Relaxed surfaces of BaNd2NiO5 (Immm)

Miller indices refer to the conventional cell with roughly a = 3.8 Å, b = 5.9 Å, c = 11.6 Å. A slab's termination, or an adsorbate's site, needn't be the most stable one. Unless it was free, the lattice is the bulk crystal's, which may come from another functional.

A (011) slab with OH added as an adsorbate (4 Ba, 1 H, 8 Nd, 4 Ni and 21 O atoms, net moment 1 μB), relaxed in r2SCAN with the first 23 atoms held:
38
Lattice="6.8341 0 0 -2.1489 7.356 0 0 0 26.3891" pbc="T T F"
Ba 5.362 3.695 6.986
O 4.032 1.36 7.298
O 2.959 4.747 7.33
Nd 1.57 6.518 8.082
Nd 2.39 2.69 8.312
O 0.171 2.152 8.732
O -0.554 5.69 8.677
Ni 5.023 1.486 9.338
O 4.482 3.329 9.315
Ni 3.812 5.109 9.432
O 3.281 6.952 9.484
O 2.954 0.931 9.879
O 1.983 4.436 10.011
Nd 0.747 0.195 10.301
Nd -0.274 3.928 10.391
O 5.896 1.738 11.337
O 4.824 5.391 11.256
Ba 2.066 6.638 11.921
Ba 3.22 2.889 11.968
O 1.54 0.433 12.552
O 0.463 4.136 12.633
Nd -1.274 5.6 13.498
Nd -0.146 1.976 13.588
O 3.313 5.03 13.888
O 4.473 1.279 14.005
O 2.011 2.515 14.389
Ni 2.344 0.659 14.494
Ni 1.495 4.417 14.488
O 0.811 6.259 14.492
O -1.765 7.352 15.041
O -0.914 3.893 15.167
Nd 2.868 6.948 15.648
Nd 3.806 2.977 15.813
O 2.935 0.755 16.246
O 2.265 4.785 16.472
Ba -0.129 5.708 16.881
H -0.539 1.854 17.002
O 5.381 1.558 17.065

A (011) slab with OH added as an adsorbate (4 Ba, 1 H, 8 Nd, 4 Ni and 21 O atoms, net moment 1 μB), relaxed in r2SCAN with the first 23 atoms held:
38
Lattice="6.8341 0 0 -2.1489 7.356 0 0 0 26.3891" pbc="T T F"
Ba 5.362 3.695 6.986
O 4.032 1.36 7.298
O 2.959 4.747 7.33
Nd 1.57 6.518 8.082
Nd 2.39 2.69 8.312
O 0.171 2.152 8.732
O -0.554 5.69 8.677
Ni 5.023 1.486 9.338
O 4.482 3.329 9.315
Ni 3.812 5.109 9.432
O 3.281 6.952 9.484
O 2.954 0.931 9.879
O 1.983 4.436 10.011
Nd 0.747 0.195 10.301
Nd -0.274 3.928 10.391
O 5.896 1.738 11.337
O 4.824 5.391 11.256
Ba 2.066 6.638 11.921
Ba 3.22 2.889 11.968
O 1.54 0.433 12.552
O 0.463 4.136 12.633
Nd -1.274 5.6 13.498
Nd -0.146 1.976 13.588
O 3.304 5.061 13.94
O 4.469 1.215 14.006
O 2.014 2.641 14.354
Ni 1.332 4.388 14.465
O 0.817 6.17 14.496
Ni 2.456 0.718 14.564
O 0.414 0.036 15.114
O -0.942 3.795 15.052
Nd 2.893 6.762 15.637
Nd 3.77 3.118 15.797
O 1.878 4.586 16.227
O 3.379 0.857 16.496
Ba -0.279 5.979 16.936
O 4.175 5.203 17.379
H 3.368 5.022 17.871

A (011) slab (4 Ba, 8 Nd, 4 Ni and 20 O atoms), relaxed in r2SCAN with the first 23 atoms held:
36
Lattice="6.8341 0 0 -2.1489 7.356 0 0 0 26.3891" pbc="T T F"
Ba 5.362 3.695 6.986
O 4.032 1.36 7.298
O 2.959 4.747 7.33
Nd 1.57 6.518 8.082
Nd 2.39 2.69 8.312
O 0.171 2.152 8.732
O -0.554 5.69 8.677
Ni 5.023 1.486 9.338
O 4.482 3.329 9.315
Ni 3.812 5.109 9.432
O 3.281 6.952 9.484
O 2.954 0.931 9.879
O 1.983 4.436 10.011
Nd 0.747 0.195 10.301
Nd -0.274 3.928 10.391
O 5.896 1.738 11.337
O 4.824 5.391 11.256
Ba 2.066 6.638 11.921
Ba 3.22 2.889 11.968
O 1.54 0.433 12.552
O 0.463 4.136 12.633
Nd -1.274 5.6 13.498
Nd -0.146 1.976 13.588
O 3.304 5.093 13.876
O 4.483 1.24 14.016
O 2.007 2.575 14.406
Ni 1.478 4.418 14.451
Ni 2.413 0.683 14.559
O 0.805 6.196 14.575
O 0.433 0.017 15.163
O -0.994 3.836 15.211
Nd 2.899 6.833 15.578
Nd 3.719 3.006 15.808
O 3.402 0.805 16.593
O 2.332 4.778 16.56
Ba -0.075 5.831 16.903

A (011) slab with OH added as an adsorbate (4 Ba, 1 H, 8 Nd, 4 Ni and 21 O atoms, net moment 1 μB), relaxed in HSE06+D4 with the first 23 atoms held:
38
Lattice="6.8341 0 0 -2.1489 7.356 0 0 0 26.3891" pbc="T T F"
Ba 5.362 3.695 6.986
O 4.032 1.36 7.298
O 2.959 4.747 7.33
Nd 1.57 6.518 8.082
Nd 2.39 2.69 8.312
O 0.171 2.152 8.732
O -0.554 5.69 8.677
Ni 5.023 1.486 9.338
O 4.482 3.329 9.315
Ni 3.812 5.109 9.432
O 3.281 6.952 9.484
O 2.954 0.931 9.879
O 1.983 4.436 10.011
Nd 0.747 0.195 10.301
Nd -0.274 3.928 10.391
O 5.896 1.738 11.337
O 4.824 5.391 11.256
Ba 2.066 6.638 11.921
Ba 3.22 2.889 11.968
O 1.54 0.433 12.552
O 0.463 4.136 12.633
Nd -1.274 5.6 13.498
Nd -0.146 1.976 13.588
O 3.299 5.073 13.91
O 4.475 1.197 13.97
O 2.004 2.66 14.341
Ni 1.35 4.398 14.428
Ni 2.468 0.717 14.502
O 0.816 6.15 14.471
O -0.976 3.776 15.009
O 0.405 0.033 15.086
Nd 2.893 6.763 15.597
Nd 3.762 3.116 15.769
O 1.871 4.593 16.178
O 3.39 0.856 16.456
Ba -0.271 6.005 16.887
O 4.194 5.206 17.328
H 3.429 5.047 17.885
